Relaxed structures: Fm-3m YP(100) on I4/mmm Rb2HgO2(001)

5 cells of YP(100) on 5 of Rb2HgO2(001), with [03-1] along [2-10]; the film is strained by +1.9% and +1.9% in the plane and −0.3% along its normal. The learned potential PET-MAD placed the film on the substrate, for up to three pairs of terminations. DFT then relaxed up to 6 Å on each side of the interface, with the rest of the substrate held and the rest of the film rigid, and the same atoms of each slab alone.

The interface (15 Hg, 30 O, 25 P, 30 Rb and 25 Y atoms), relaxed in r2SCAN+rVV10:
125
Lattice="4.0872 8.1744 0 -8.1744 4.0872 0 0 0 48" pbc="T T F"
Rb -2.037 2.052 7.037
Rb -6.124 6.139 7.037
Rb -2.037 6.139 7.037
Rb 2.05 6.139 7.037
Rb -2.037 10.226 7.037
O -8.166 4.098 7.538
O -4.078 4.098 7.538
O 0.009 4.098 7.538
O -4.079 8.185 7.538
O 0.009 8.185 7.538
Hg 0.004 0.006 9.507
Hg -4.083 4.093 9.507
Hg 0.004 4.093 9.507
Hg -4.083 8.18 9.507
Hg 0.004 8.18 9.507
O 0 0 11.476
O -4.087 4.087 11.476
O 0 4.087 11.476
O -4.087 8.174 11.476
O 0 8.174 11.476
Rb -2.044 2.044 11.878
Rb -6.131 6.131 11.878
Rb -2.044 6.131 11.878
Rb 2.044 6.131 11.878
Rb -2.044 10.218 11.878
Rb 0 0 14.237
Rb -4.087 4.087 14.237
Rb 0 4.087 14.237
Rb -4.087 8.174 14.237
Rb 0 8.174 14.237
O -2.044 2.044 14.639
O -6.131 6.131 14.639
O -2.044 6.131 14.639
O 2.044 6.131 14.639
O -2.044 10.218 14.639
Hg -2.044 2.044 16.623
Hg -6.131 6.131 16.623
Hg -2.044 6.131 16.623
Hg 2.044 6.131 16.623
Hg -2.044 10.218 16.623
O -2.044 2.044 18.607
O -6.131 6.131 18.607
O -2.044 6.131 18.607
O 2.044 6.131 18.607
O -2.044 10.218 18.607
Rb 0 0 19.01
Rb -4.087 4.087 19.01
Rb 0 4.087 19.01
Rb -4.087 8.174 19.01
Rb 0 8.174 19.01
Rb -2.044 2.044 21.368
Rb -6.131 6.131 21.368
Rb -2.044 6.131 21.368
Rb 2.044 6.131 21.368
Rb -2.044 10.218 21.368
O -4.089 4.088 21.762
O -4.085 8.175 21.758
O 0 8.176 21.76
O 4.086 8.173 21.76
O 0.001 4.087 21.854
Hg -4.101 4.088 23.73
Hg -4.078 8.172 23.726
Hg 0 8.185 23.727
Hg -4.091 12.249 23.727
Hg 0.001 4.088 23.821
O -4.098 4.093 25.692
O -4.086 8.165 25.687
O 0.003 8.18 25.689
O 4.076 8.167 25.689
O -0.002 4.087 25.799
Rb -1.995 2.029 26.14
Rb -2.063 6.079 26.137
Rb 1.994 6.143 26.141
Rb -6.125 6.176 26.143
Rb -2.045 10.217 26.094
P -0.363 1.264 29.609
P -2.812 4.533 29.61
P 0.458 6.981 29.609
P -5.269 7.798 29.607
P -1.996 10.253 29.648
Y 0.046 4.121 29.681
Y -3.234 1.657 29.767
Y -5.662 4.928 29.766
Y -2.417 7.403 29.764
Y -4.847 10.675 29.763
Y -0.36 1.271 32.463
P -3.222 1.667 32.483
P 0.048 4.122 32.457
Y -2.803 4.53 32.463
P -5.672 4.94 32.483
Y 0.455 6.972 32.463
P -2.407 7.392 32.482
Y -5.276 7.802 32.462
Y -1.997 10.253 32.481
P -4.857 10.664 32.482
P -0.361 1.261 35.292
Y -3.222 1.67 35.292
Y 0.047 4.122 35.292
P -2.814 4.531 35.292
Y -5.675 4.939 35.292
P 0.456 6.983 35.292
Y -2.405 7.392 35.292
P -5.266 7.8 35.292
P -1.996 10.253 35.292
Y -4.857 10.661 35.292
Y -0.358 1.261 38.129
P -3.223 1.671 38.099
P 0.047 4.123 38.099
Y -2.811 4.531 38.129
P -5.675 4.94 38.099
Y 0.459 6.983 38.129
P -2.405 7.393 38.099
Y -5.263 7.801 38.129
Y -1.993 10.253 38.129
P -4.857 10.662 38.099
Y -3.219 1.67 40.837
Y 0.05 4.122 40.837
Y -5.672 4.939 40.837
Y -2.402 7.392 40.837
Y -4.854 10.662 40.837
P -0.357 1.262 40.957
P -2.809 4.532 40.957
P 0.461 6.984 40.957
P -5.261 7.801 40.957
P -1.992 10.254 40.957

The strained slab of Fm-3m YP(100) alone (25 P and 25 Y atoms), relaxed in r2SCAN+rVV10:
50
Lattice="4.0872 8.1744 0 -8.1744 4.0872 0 0 0 25.6" pbc="T T F"
P -0.359 1.262 7.132
P -2.812 4.532 7.132
P 0.458 6.984 7.132
P -5.264 7.801 7.132
P -1.994 10.254 7.132
Y -3.22 1.67 7.254
Y 0.049 4.123 7.254
Y -5.673 4.94 7.254
Y -2.403 7.392 7.254
Y -4.856 10.662 7.254
Y -0.36 1.261 9.971
P -3.221 1.67 9.989
P 0.049 4.123 9.989
Y -2.812 4.531 9.971
P -5.673 4.94 9.989
Y 0.458 6.984 9.971
P -2.404 7.392 9.989
Y -5.265 7.801 9.971
Y -1.995 10.253 9.971
P -4.856 10.662 9.989
P -0.361 1.262 12.801
Y -3.222 1.671 12.801
Y 0.048 4.123 12.801
P -2.813 4.532 12.801
Y -5.674 4.94 12.801
P 0.457 6.984 12.801
Y -2.405 7.393 12.801
P -5.266 7.801 12.801
P -1.996 10.254 12.801
Y -4.857 10.662 12.801
Y -0.358 1.262 15.638
P -3.222 1.672 15.608
P 0.048 4.124 15.608
Y -2.81 4.532 15.638
P -5.674 4.941 15.608
Y 0.46 6.984 15.638
P -2.405 7.394 15.608
Y -5.262 7.801 15.638
Y -1.993 10.254 15.638
P -4.857 10.663 15.608
Y -3.219 1.671 18.346
Y 0.051 4.123 18.346
Y -5.671 4.94 18.346
Y -2.401 7.393 18.346
Y -4.854 10.662 18.346
P -0.356 1.263 18.466
P -2.808 4.532 18.466
P 0.461 6.985 18.466
P -5.261 7.802 18.466
P -1.991 10.254 18.466
